Relaxed structures from a DFT study of interstitial Mo in HfO2 (P21/c)

They can include metastable forms and reference structures, such as a clean host or a free molecule. Learned potentials proposed many of the starting structures, and made any amorphous part.

A periodic cell (Hf48MoO96, charge -1, net moment 1 μB), relaxed in HSE06:
145
Lattice="-4.2489 10.3633 -5.2169 4.2489 10.3633 5.2169 11.0918 -5.1816 -5.2374" pbc="T T T"
Hf 7.76 5.398 -8.964
O 6.256 6.554 -7.994
O 6.77 3.8 -7.802
O 6.648 9.057 -7.711
O 3.515 6.148 -7.115
O 8.438 0.824 -7.016
O 8.497 6.048 -7.038
O 8.483 11.227 -7.015
Hf 5.276 5.021 -6.781
Hf 5.063 10.135 -6.73
Hf 7.311 2.373 -6.333
O 4.072 3.225 -6.251
Hf 2.132 7.508 -6.258
Hf 7.385 7.603 -6.336
O 9.08 3.416 -6.063
O 9.005 -1.732 -6.02
O 3.881 8.62 -6.01
O -1.223 8.684 -6.022
O 9.084 8.665 -6.025
O 10.861 -3.918 -5.368
Mo 3.161 4.934 -5.391
O 5.922 6.538 -5.378
O 10.853 11.63 -5.358
O 5.759 1.231 -5.335
O 10.848 1.245 -5.286
O 10.865 6.439 -5.347
O 0.62 11.636 -5.346
O 5.727 11.625 -5.335
O 6.403 3.891 -5.165
O 0.439 6.495 -5.248
O 1.098 9.124 -5.113
O 6.217 9.127 -5.122
O 8.066 1.696 -4.42
O 2.877 6.867 -4.378
O 8.118 6.909 -4.411
O -2.165 12.1 -4.424
O 2.925 12.092 -4.432
O 8.036 12.1 -4.404
Hf 4.679 2.859 -4.237
Hf 4.655 7.949 -4.171
Hf 9.763 -2.372 -4.134
Hf 9.751 2.799 -4.131
Hf -0.479 8.022 -4.116
Hf 9.797 7.993 -4.138
Hf -0.451 13.184 -4.139
Hf 4.648 13.169 -4.14
Hf 9.777 13.175 -4.15
Hf 6.861 0.216 -3.699
Hf 11.981 0.221 -3.683
Hf 6.865 5.406 -3.746
Hf 11.986 5.395 -3.699
Hf 1.769 10.579 -3.703
Hf 6.876 10.565 -3.712
Hf 11.986 10.589 -3.714
Hf 6.913 15.747 -3.706
Hf 1.536 5.415 -3.51
O 8.659 14.717 -3.467
O 8.585 -0.88 -3.406
O 3.294 4.229 -3.373
O 8.594 4.315 -3.427
O 3.476 9.469 -3.425
O 8.61 9.499 -3.441
O -1.603 9.561 -3.424
O 3.485 14.674 -3.404
O 10.414 1.342 -2.705
O 5.313 1.358 -2.739
O 5.277 6.499 -2.746
O 10.427 6.512 -2.721
O 0.205 11.714 -2.727
O 5.296 11.686 -2.738
O 10.396 11.683 -2.74
O 5.324 16.855 -2.699
O 5.754 3.879 -2.551
O 0.06 6.603 -2.604
O 5.767 -1.35 -2.505
O 10.9 3.851 -2.499
O 5.782 8.996 -2.526
O 10.908 9.021 -2.509
O 0.693 9.056 -2.483
O 0.685 14.219 -2.511
O 5.802 14.197 -2.509
O 0.591 3.848 -2.427
O 2.506 0.89 -1.828
O 7.602 0.867 -1.805
O 7.601 6.044 -1.83
O 2.459 6.077 -1.753
O 12.736 6.054 -1.821
O 7.567 11.124 -1.802
O 2.514 11.232 -1.816
O 2.508 16.421 -1.8
Hf 4.226 -0.201 -1.543
Hf -0.951 4.972 -1.453
Hf 4.201 4.977 -1.544
Hf 9.322 4.966 -1.539
Hf 4.225 10.129 -1.542
Hf 9.334 10.141 -1.537
Hf -0.89 10.156 -1.516
Hf 4.257 15.344 -1.492
Hf -0.866 15.352 -1.526
Hf 1.328 2.374 -1.081
Hf 6.423 2.387 -1.116
Hf 11.549 2.375 -1.088
Hf 11.542 7.546 -1.092
Hf 6.445 7.551 -1.103
Hf 1.335 12.742 -1.099
Hf 6.445 12.69 -1.111
Hf 1.34 17.934 -1.089
Hf 1.295 7.596 -1.029
O 3.029 3.489 -0.791
O 8.15 3.466 -0.818
O 13.278 3.451 -0.835
O 8.181 8.605 -0.819
O 3.039 8.651 -0.792
O 3.043 13.815 -0.815
O 4.869 6.435 -0.13
O 9.988 6.424 -0.108
O 4.858 11.589 -0.115
O 5.356 3.936 0.084
O 10.469 3.922 0.103
O 0.243 9.112 0.14
O 5.37 9.096 0.093
O 10.47 9.092 0.108
O 0.28 14.302 0.109
O 5.298 14.284 0.143
O 0.244 19.488 0.076
O 0.226 3.924 0.151
O 2.064 6.925 0.843
O 7.187 6.899 0.798
O 12.303 6.897 0.772
O 2.055 12.086 0.803
O 7.195 12.09 0.766
O 2.019 17.327 0.839
Hf 3.8 7.993 1.082
Hf 8.91 7.981 1.086
Hf 3.756 13.163 1.082
Hf 6.03 5.395 1.525
Hf 6.016 10.593 1.5
O 2.615 4.316 1.815
O 2.621 9.504 1.801
O 7.728 9.497 1.783
O 2.617 14.702 1.81
O 4.455 6.521 2.487
O 4.449 11.703 2.484
O 4.93 9.032 2.7
Hf 3.362 10.146 3.687

A periodic cell (Hf48MoO96, charge -3, net moment 1 μB), relaxed in HSE06:
145
Lattice="-4.2489 10.3633 -5.2169 4.2489 10.3633 5.2169 11.0918 -5.1816 -5.2374" pbc="T T T"
Hf 7.638 5.38 -8.898
O 6.061 6.568 -7.908
O 6.562 3.818 -7.7
O 6.666 9.058 -7.734
O 8.487 0.875 -7.051
O 3.353 5.994 -7.051
O 8.443 11.241 -6.992
O 8.363 5.986 -6.938
Hf 5.084 10.139 -6.755
Hf 5.076 4.97 -6.743
Hf 7.329 2.388 -6.316
Hf 2.204 7.536 -6.348
Hf 7.294 7.557 -6.327
O -1.069 8.396 -6.259
O 9.018 -1.714 -6.056
O 3.993 8.567 -6.084
O 9.045 8.625 -6.07
O 3.907 3.456 -6.029
O 9.01 3.459 -5.975
O 10.786 -3.914 -5.361
O 5.746 1.258 -5.358
O 0.6 11.713 -5.358
O 10.837 1.279 -5.338
O 0.676 6.393 -5.345
O 5.75 6.418 -5.319
O 10.851 6.454 -5.338
O 5.723 11.612 -5.335
O 10.828 11.619 -5.342
O 1.393 9.023 -5.213
O 6.216 3.919 -5.096
O 6.233 9.114 -5.113
O 8.045 1.726 -4.416
O 2.989 6.839 -4.446
O 8.029 6.948 -4.392
O 2.931 12.07 -4.431
O 8.019 12.101 -4.415
Mo -0.99 10.771 -4.264
Hf 9.778 -2.365 -4.152
Hf 9.766 2.838 -4.157
Hf 4.653 7.976 -4.154
Hf 9.782 7.979 -4.164
Hf -0.397 8.087 -4.246
O -2.429 12.439 -4.205
Hf 9.751 13.165 -4.151
Hf 4.662 2.8 -4.135
Hf 4.624 13.149 -4.142
Hf -0.473 13.345 -4.099
Hf 6.873 0.212 -3.713
Hf 11.958 0.252 -3.7
Hf 1.762 5.402 -3.693
Hf 6.878 5.405 -3.706
Hf 11.971 5.396 -3.732
Hf 1.697 10.508 -3.705
Hf 6.872 10.573 -3.706
Hf 12.019 10.605 -3.734
Hf 6.87 15.76 -3.715
O 8.613 9.52 -3.456
O 8.58 14.683 -3.452
O 8.61 -0.848 -3.444
O 3.483 4.289 -3.4
O 8.589 4.334 -3.413
O 3.498 9.447 -3.409
O 3.483 14.677 -3.434
O -1.914 9.185 -3.25
O 10.433 11.686 -2.752
O 5.338 1.338 -2.743
O 10.406 1.357 -2.724
O 0.222 6.493 -2.714
O 5.315 6.521 -2.721
O 10.408 6.516 -2.739
O 5.308 11.69 -2.728
O 0.218 11.812 -2.703
O 5.289 16.863 -2.75
O 5.835 -1.367 -2.577
O 0.687 3.819 -2.475
O 5.797 3.851 -2.501
O 10.892 3.864 -2.504
O 5.815 9.029 -2.505
O 10.907 9.018 -2.529
O 5.78 14.198 -2.502
O 0.677 14.279 -2.477
O 0.781 8.972 -2.443
O 2.554 0.945 -1.884
O 7.618 0.849 -1.811
O 7.604 6.046 -1.795
O 12.713 6.046 -1.824
O 2.535 6.066 -1.811
O 2.509 11.228 -1.8
O 7.624 11.23 -1.821
O 2.472 16.329 -1.799
Hf -0.927 10.146 -1.657
Hf 9.355 10.152 -1.559
Hf 4.228 -0.254 -1.507
Hf -0.872 4.982 -1.535
Hf 4.241 4.981 -1.534
Hf 9.326 4.972 -1.528
Hf 4.205 10.139 -1.543
Hf 4.223 15.322 -1.522
Hf -0.903 15.367 -1.495
Hf 6.436 2.359 -1.081
Hf 11.526 2.389 -1.091
Hf 1.322 7.551 -1.079
Hf 6.442 7.574 -1.088
Hf 11.563 7.562 -1.11
Hf 1.33 12.737 -1.085
Hf 6.442 12.733 -1.095
Hf 1.352 17.917 -1.096
Hf 1.345 2.359 -1.021
O 8.165 3.448 -0.825
O 3.041 3.509 -0.78
O 13.233 3.467 -0.831
O 3.066 8.634 -0.794
O 8.177 8.636 -0.84
O 3.068 13.799 -0.807
O 9.986 6.442 -0.135
O 4.87 6.463 -0.11
O 4.879 11.614 -0.115
O 10.448 3.926 0.105
O 0.205 3.99 0.102
O 5.394 3.983 0.095
O 0.263 9.101 0.133
O 5.369 9.111 0.1
O 10.476 9.12 0.066
O 0.256 14.301 0.113
O 5.364 14.265 0.124
O 0.179 19.426 0.086
O 2.086 17.242 0.743
O 2.059 6.939 0.84
O 7.186 6.922 0.805
O 12.276 6.929 0.794
O 2.072 12.085 0.809
O 7.199 12.081 0.765
Hf 3.791 8.007 1.086
Hf 8.912 8.006 1.073
Hf 3.801 13.155 1.1
Hf 6.021 5.419 1.526
Hf 6.023 10.591 1.519
O 2.638 4.488 1.819
O 2.617 9.51 1.803
O 7.735 9.508 1.75
O 2.631 14.671 1.799
O 4.454 6.56 2.51
O 4.434 11.685 2.504
O 4.939 9.056 2.717
Hf 3.353 10.146 3.697
